Relaxed structures: P42/mnm MgF2(100) on R-3m Bi2Te3(0001)

5 cells of MgF2(100) on 4 of Bi2Te3(0001), with [010] along [1-210]; the film is strained by +0.6% and −4.2% in the plane and +2.5% along its normal. The learned potential PET-MAD placed the film on the substrate, for up to three pairs of terminations. DFT then relaxed up to 6 Å on each side of the interface, with the rest of the substrate held and the rest of the film rigid, and the same atoms of each slab alone.

The strained slab of P42/mnm MgF2(100) alone (80 F and 40 Mg atoms), relaxed in r2SCAN+rVV10:
120
Lattice="4.3932 0 0 0 15.2184 0 0 0 32" pbc="T T F"
F 1.619 0.311 6.782
F 1.619 3.354 6.782
F 1.619 6.398 6.782
F 1.619 9.442 6.782
F 1.619 12.486 6.782
Mg 2.279 1.833 7.715
Mg 2.279 4.876 7.715
Mg 2.279 7.92 7.715
Mg 2.279 10.964 7.715
Mg 2.279 14.007 7.715
F 3.355 0.311 8.536
F 3.355 3.354 8.536
F 3.355 6.398 8.536
F 3.355 9.442 8.536
F 3.355 12.486 8.536
F 1.11 1.833 9.263
F 1.11 4.877 9.263
F 1.11 7.92 9.263
F 1.11 10.964 9.263
F 1.11 14.008 9.263
Mg 0.143 0.311 10.1
Mg 0.143 3.355 10.1
Mg 0.143 6.398 10.1
Mg 0.143 9.442 10.1
Mg 0.143 12.486 10.1
F 3.597 1.833 10.966
F 3.597 4.877 10.966
F 3.597 7.92 10.966
F 3.597 10.964 10.966
F 3.597 14.007 10.966
F 1.399 0.312 11.605
F 1.399 3.355 11.605
F 1.399 6.399 11.605
F 1.399 9.443 11.605
F 1.399 12.486 11.605
Mg 2.334 1.834 12.473
Mg 2.334 4.877 12.473
Mg 2.334 7.921 12.473
Mg 2.334 10.965 12.473
Mg 2.334 14.008 12.473
F 3.241 0.309 13.36
F 3.241 3.352 13.36
F 3.241 6.396 13.36
F 3.241 9.44 13.36
F 3.241 12.483 13.36
F 1.045 1.832 13.938
F 1.045 4.876 13.938
F 1.045 7.92 13.938
F 1.045 10.963 13.938
F 1.045 14.007 13.938
Mg 0.137 0.313 14.823
Mg 0.137 3.356 14.823
Mg 0.137 6.4 14.823
Mg 0.137 9.444 14.823
Mg 0.137 12.487 14.823
F 3.623 1.836 15.71
F 3.623 4.88 15.71
F 3.623 7.924 15.71
F 3.623 10.967 15.71
F 3.623 14.011 15.71
F 1.426 0.314 16.289
F 1.426 3.358 16.289
F 1.426 6.402 16.289
F 1.426 9.445 16.289
F 1.426 12.489 16.289
Mg 2.334 1.834 17.176
Mg 2.334 4.877 17.176
Mg 2.334 7.921 17.176
Mg 2.334 10.965 17.176
Mg 2.334 14.008 17.176
F 3.241 0.309 18.062
F 3.241 3.352 18.062
F 3.241 6.396 18.062
F 3.241 9.44 18.062
F 3.241 12.483 18.062
F 1.045 1.832 18.641
F 1.045 4.876 18.641
F 1.045 7.92 18.641
F 1.045 10.963 18.641
F 1.045 14.007 18.641
Mg 0.137 0.313 19.526
Mg 0.137 3.356 19.526
Mg 0.137 6.4 19.526
Mg 0.137 9.444 19.526
Mg 0.137 12.487 19.526
F 3.596 1.833 20.396
F 3.596 4.877 20.396
F 3.596 7.921 20.396
F 3.596 10.965 20.396
F 3.596 14.008 20.396
F 1.397 0.312 21.032
F 1.397 3.355 21.032
F 1.397 6.399 21.032
F 1.397 9.443 21.032
F 1.397 12.486 21.032
Mg 2.336 1.833 21.893
Mg 2.336 4.877 21.893
Mg 2.336 7.921 21.893
Mg 2.336 10.964 21.893
Mg 2.336 14.008 21.893
F 3.305 0.311 22.735
F 3.305 3.355 22.735
F 3.305 6.399 22.735
F 3.305 9.442 22.735
F 3.305 12.486 22.735
F 1.156 1.834 23.461
F 1.156 4.878 23.461
F 1.156 7.922 23.461
F 1.156 10.965 23.461
F 1.156 14.009 23.461
Mg 0.082 0.311 24.283
Mg 0.082 3.355 24.283
Mg 0.082 6.398 24.283
Mg 0.082 9.442 24.283
Mg 0.082 12.486 24.283
F 3.826 1.832 25.234
F 3.826 4.876 25.234
F 3.826 7.92 25.234
F 3.826 10.963 25.234
F 3.826 14.007 25.234
